Relaxed point defects in MgHgZn2S4 (I-42m)

Each is one defect in a periodic cell, named by the atoms that it adds and removes. Nearby atoms may have rearranged, and its site needn't be the most stable one. Unless it was free, the lattice is the bulk crystal's, which may come from another functional.

One interstitial Li atom (Hg6LiMg6S24Zn12, charge -1), relaxed in r2SCAN:
49
Lattice="2.7721 -8.3163 -5.6687 2.7721 8.3163 -5.6687 8.3163 -2.7721 5.6687" pbc="T T T"
Zn 5.52 -2.728 -8.497
Zn 8.276 -0.004 -8.48
S 4.124 -4.074 -7.178
S 6.935 -1.406 -7.174
S 4.109 1.494 -7.199
Mg 2.83 -8.222 -5.703
Hg 5.532 -5.493 -5.649
Mg 2.798 -2.709 -5.647
Mg 8.229 -2.687 -5.562
Hg 5.552 0.101 -5.614
Hg 5.55 5.526 -5.587
S 12.621 -4.051 -4.222
S 7.017 1.569 -4.154
S 4.094 -6.924 -4.094
S 6.944 -4.088 -4.082
S 4.126 -1.388 -4.113
S 9.621 -1.354 -4.083
S 4.06 4.108 -4.108
Zn 8.399 -5.602 -2.891
Zn 11.187 -2.69 -2.921
Zn 2.72 0.038 -2.878
Zn 2.743 -5.466 -2.813
Zn 8.286 0.126 -2.777
Zn 5.54 2.816 -2.818
Zn 5.559 -2.677 -2.712
Zn 11.088 2.845 -2.688
Zn 8.201 5.593 -2.545
S 10.119 -4.347 -1.805
S 6.833 -6.893 -1.569
S 4.135 1.403 -1.575
S 4.167 -4.168 -1.517
S 1.407 -1.288 -1.469
S 6.825 -1.107 -1.49
S 9.736 -9.629 -1.448
S 9.779 1.34 -1.448
S 6.741 4.227 -1.369
Hg 7.676 -3.811 -0.904
Mg 5.394 0.101 -0.026
Hg 8.326 2.793 0.047
Hg 8.25 -8.173 0.07
Mg 5.672 -5.341 0.055
Mg 11.024 -0.067 0.066
Li 7.439 -2.075 0.936
S 9.639 -1.399 1.516
S 6.887 1.25 1.495
S 9.733 -6.765 1.578
S 4.222 -1.328 1.595
S 6.74 -4.166 1.969
Zn 8.394 0.027 2.873

One interstitial Li atom (Hg6LiMg6S24Zn12, atomic moments summing to 0.7 μB), relaxed in r2SCAN:
49
Lattice="2.7721 -8.3163 -5.6687 2.7721 8.3163 -5.6687 8.3163 -2.7721 5.6687" pbc="T T T"
Zn 5.558 -2.714 -8.494
Zn 8.295 0.03 -8.477
S 4.153 -4.044 -7.159
S 6.973 -1.395 -7.175
S 4.104 1.488 -7.182
Mg 2.793 -8.247 -5.687
Hg 5.535 -5.498 -5.612
Mg 2.801 -2.744 -5.612
Mg 8.262 -2.714 -5.591
Hg 5.534 0.058 -5.631
Hg 11.055 0.067 -5.622
Hg 5.524 5.557 -5.63
S 12.579 -4.059 -4.171
S 4.09 -6.937 -4.098
S 6.972 -4.084 -4.066
S 4.104 -1.385 -4.096
S 9.628 -1.383 -4.082
S 6.984 1.501 -4.114
S 4.078 4.128 -4.118
Zn 8.361 -5.63 -2.904
Zn 11.159 -2.694 -2.879
Zn 2.697 0.06 -2.872
Zn 2.755 -5.487 -2.803
Zn 5.534 -2.694 -2.762
Zn 8.298 0.075 -2.776
Zn 5.532 2.818 -2.825
Zn 11.086 2.827 -2.75
Zn 8.182 5.579 -2.639
S 10.023 -4.369 -1.751
S 4.122 1.418 -1.579
S 9.746 -9.671 -1.512
S 6.862 -6.854 -1.532
S 4.198 -4.172 -1.508
S 1.358 -1.287 -1.502
S 6.834 -1.198 -1.461
S 9.766 1.361 -1.49
S 6.792 4.213 -1.414
Hg 7.832 -3.635 -0.748
Mg 5.383 0.113 -0.051
Mg 5.578 -5.452 0.056
Mg 11.031 -0.023 0.052
Hg 8.333 2.778 0.057
Li 7.369 -1.792 1.116
S 9.646 -1.37 1.497
S 6.896 1.228 1.497
S 9.733 -6.813 1.572
S 4.214 -1.305 1.571
S 6.783 -4.147 1.776
Zn 8.447 0.056 2.903

One interstitial Li atom (Hg16LiMg16S64Zn32, charge +1), relaxed in r2SCAN:
129
Lattice="11.0884 11.0884 0 -11.0884 11.0884 0 0 11.0884 11.3375" pbc="T T T"
Mg 0 5.547 0.001
Hg -2.771 8.306 0.008
Mg -5.543 11.09 0.001
Mg 0.002 11.092 0.003
Mg 5.531 11.105 0.008
Mg 0.015 16.62 0.007
Mg 5.543 16.634 0.003
S -1.331 4.22 1.541
S -4.217 6.875 1.541
S 1.325 6.875 1.546
S -6.873 9.762 1.541
S -1.331 9.762 1.536
S 4.192 9.764 1.523
S -9.764 12.417 1.537
S -4.217 12.417 1.546
S 1.332 12.424 1.543
S 6.869 12.441 1.53
S -6.873 15.308 1.532
S -1.329 15.284 1.523
S 4.209 15.301 1.537
S -4.198 17.984 1.539
S 1.348 17.962 1.529
S -1.352 20.831 1.535
Li -2.77 19.404 2.727
Zn 0.007 2.783 2.827
Zn 2.767 5.539 2.827
Zn -2.771 5.551 2.834
Zn -5.541 8.318 2.834
Zn -0.006 8.32 2.834
Zn 5.453 8.33 2.846
Zn -8.306 11.1 2.827
Zn -2.769 11.086 2.834
Zn 2.76 11.085 2.834
Zn 8.31 11.182 2.848
Zn -0.007 13.849 2.833
Zn -5.554 13.856 2.827
Zn 5.549 13.879 2.833
Zn -2.76 16.545 2.845
Zn 2.79 16.642 2.833
Zn 0.089 19.399 2.846
S -1.44 6.989 4.131
S -4.099 9.648 4.126
S 1.439 9.649 4.129
S -6.985 12.534 4.13
S -1.439 12.528 4.133
S 4.105 12.533 4.115
S -9.642 15.192 4.125
S -4.119 15.183 4.136
S 1.445 15.193 4.109
S 6.989 15.198 4.129
S -6.993 18.058 4.141
S -1.428 18.067 4.144
S 4.111 18.077 4.133
S -4.112 20.751 4.141
S 1.456 20.757 4.136
S -1.42 23.632 4.142
Hg -0.002 5.537 5.659
Mg -2.772 8.318 5.668
Mg 2.763 8.314 5.665
Hg -5.543 11.076 5.659
Hg 0 11.08 5.673
Mg -8.316 13.862 5.667
Mg -2.775 13.853 5.664
Mg 2.772 13.862 5.664
Mg 8.32 13.872 5.665
Hg -5.55 16.617 5.686
Hg 5.545 16.624 5.673
Mg -2.772 19.407 5.725
Mg 2.781 19.41 5.665
Hg 0.007 22.173 5.686
Hg 5.458 11.167 5.753
Hg 0.089 16.535 5.755
S -1.445 9.648 7.216
S -4.113 12.539 7.198
S 1.441 12.535 7.205
S -6.991 15.189 7.213
S -1.462 15.185 7.221
S 4.099 15.191 7.21
S -9.643 18.068 7.199
S -4.114 18.067 7.218
S 1.447 18.094 7.215
S 6.985 18.079 7.211
S -6.996 20.719 7.22
S -1.435 20.746 7.223
S 4.094 20.744 7.204
S -4.087 23.628 7.215
S 1.443 23.624 7.207
S -1.436 26.276 7.204
Zn 0.022 8.324 8.48
Zn -2.77 11.112 8.479
Zn 2.766 11.092 8.508
Zn -5.545 13.862 8.504
Zn 0.003 13.858 8.509
Zn 5.545 13.868 8.508
Zn -2.777 16.639 8.518
Zn 2.776 16.634 8.509
Zn 8.311 16.617 8.48
Zn -5.538 19.404 8.518
Zn -0.002 19.411 8.517
Zn 5.528 19.405 8.481
Zn -2.77 22.175 8.517
Zn 2.771 22.181 8.503
Zn 0.005 24.952 8.503
Zn 2.771 27.72 8.503
S -1.333 12.418 9.796
S -4.215 15.304 9.799
S 1.331 15.306 9.797
S -6.873 17.961 9.794
S -1.328 17.966 9.798
S 4.22 17.97 9.795
S -9.758 20.845 9.801
S -4.21 20.848 9.804
S 1.334 20.853 9.799
S 6.846 20.882 9.77
S -6.87 23.507 9.791
S -1.323 23.51 9.793
S 4.212 23.513 9.795
S -4.206 26.396 9.801
S 1.339 26.387 9.8
S -1.294 29.022 9.764
Hg 8.313 19.394 11.13
Mg 0.003 11.093 11.328
Hg -2.758 13.877 11.328
Mg 5.541 16.631 11.327
Hg -8.29 19.41 11.327
Hg 2.746 19.381 11.326
Hg -8.316 24.939 11.334
Hg -2.786 24.912 11.326
Hg 2.773 24.938 11.335
